Relaxed structures: Pd(111) on TiO2(001) (anatase structure)

The metal film is strained to fit the substrate, and the learned potential PET-MAD placed it. DFT then relaxed the substrate's upper half and the film's two nearest planes, with the rest of the film rigid.

The substrate's slab alone (48 O and 24 Ti atoms), relaxed in r2SCAN+rVV10:
72
Lattice="-7.5513 0 0 -3.7757 -11.327 0 0 0 27.9125" pbc="T T F"
O -7.551 -9.641 5.5
O -3.775 -9.641 5.5
O -7.551 -5.865 5.5
O -3.775 -5.865 5.5
O -7.551 -2.09 5.5
O -3.775 -2.09 5.5
Ti -7.551 -11.29 6.056
Ti -3.775 -11.29 6.056
Ti -7.551 -7.514 6.056
Ti -3.775 -7.514 6.056
Ti -7.551 -3.739 6.056
Ti -3.775 -3.739 6.056
O -9.439 -7.745 6.418
O -5.663 -7.745 6.418
O -5.663 -3.97 6.418
O -1.887 -3.97 6.418
O -5.663 -0.194 6.418
O -1.887 -0.194 6.418
O -7.551 -11.235 7.98
O -3.775 -11.235 7.98
O -7.551 -7.46 7.98
O -3.775 -7.46 7.98
O -7.551 -3.684 7.98
O -3.775 -3.684 7.98
Ti -9.438 -7.584 8.373
Ti -5.662 -7.584 8.373
Ti -5.662 -3.809 8.373
Ti -1.887 -3.809 8.373
Ti -5.662 -0.033 8.373
Ti -1.887 -0.033 8.373
O -9.439 -9.439 8.783
O -5.663 -9.439 8.783
O -5.663 -5.663 8.783
O -1.888 -5.663 8.783
O -5.663 -1.888 8.783
O -1.888 -1.888 8.783
O -9.439 -7.551 10.367
O -5.663 -7.551 10.367
O -5.663 -3.776 10.367
O -1.888 -3.776 10.367
O -5.663 0 10.367
O -1.888 0 10.367
Ti -9.439 -9.473 10.777
Ti -5.663 -9.473 10.777
Ti -9.439 -5.697 10.777
Ti -5.663 -5.697 10.777
Ti -5.663 -1.921 10.777
Ti -1.888 -1.921 10.777
O -7.551 -9.348 11.169
O -3.776 -9.348 11.169
O -7.551 -5.572 11.169
O -3.776 -5.572 11.169
O -7.551 -1.796 11.169
O -3.775 -1.796 11.169
O -9.439 -9.634 12.731
O -5.663 -9.634 12.731
O -9.439 -5.859 12.731
O -5.663 -5.859 12.731
O -5.663 -2.083 12.731
O -1.887 -2.083 12.731
Ti -7.551 -9.404 13.093
Ti -3.775 -9.404 13.093
Ti -7.551 -5.628 13.093
Ti -3.775 -5.628 13.093
Ti -7.551 -1.853 13.093
Ti -3.775 -1.853 13.093
O -7.551 -7.755 13.649
O -3.775 -7.755 13.649
O -7.551 -3.979 13.649
O -3.775 -3.979 13.649
O -7.551 -0.203 13.649
O -3.775 -0.203 13.649

The strained film alone (52 Pd atoms), relaxed in r2SCAN+rVV10:
52
Lattice="-7.5513 0 0 -3.7757 -11.327 0 0 0 27.9125" pbc="T T F"
Pd -9.707 -10.723 15.919
Pd -7.093 -9.852 15.919
Pd -4.479 -8.98 15.919
Pd -9.417 -8.109 15.919
Pd -6.803 -7.238 15.919
Pd -4.189 -6.366 15.919
Pd -9.126 -5.495 15.919
Pd -6.512 -4.624 15.919
Pd -3.898 -3.752 15.919
Pd -1.284 -2.881 15.919
Pd -6.222 -2.01 15.919
Pd -3.608 -1.139 15.919
Pd -0.994 -0.267 15.919
Pd -6.252 -11.21 18.174
Pd -3.638 -10.339 18.174
Pd -8.575 -9.467 18.174
Pd -5.961 -8.596 18.174
Pd -3.347 -7.725 18.174
Pd -8.285 -6.854 18.174
Pd -5.671 -5.982 18.174
Pd -3.057 -5.111 18.174
Pd -7.994 -4.24 18.174
Pd -5.38 -3.368 18.174
Pd -2.767 -2.497 18.174
Pd -7.704 -1.626 18.174
Pd -5.09 -0.754 18.174
Pd -7.763 -10.836 20.4
Pd -5.149 -9.965 20.4
Pd -10.087 -9.094 20.4
Pd -7.473 -8.222 20.4
Pd -4.859 -7.351 20.4
Pd -2.245 -6.48 20.4
Pd -7.182 -5.608 20.4
Pd -4.568 -4.737 20.4
Pd -1.954 -3.866 20.4
Pd -6.892 -2.994 20.4
Pd -4.278 -2.123 20.4
Pd -1.664 -1.252 20.4
Pd -6.601 -0.38 20.4
Pd -9.409 -10.546 22.647
Pd -6.795 -9.674 22.647
Pd -4.181 -8.803 22.647
Pd -9.118 -7.932 22.647
Pd -6.504 -7.06 22.647
Pd -3.891 -6.189 22.647
Pd -8.828 -5.318 22.647
Pd -6.214 -4.447 22.647
Pd -3.6 -3.575 22.647
Pd -0.986 -2.704 22.647
Pd -5.924 -1.833 22.647
Pd -3.31 -0.961 22.647
Pd -0.696 -0.09 22.647
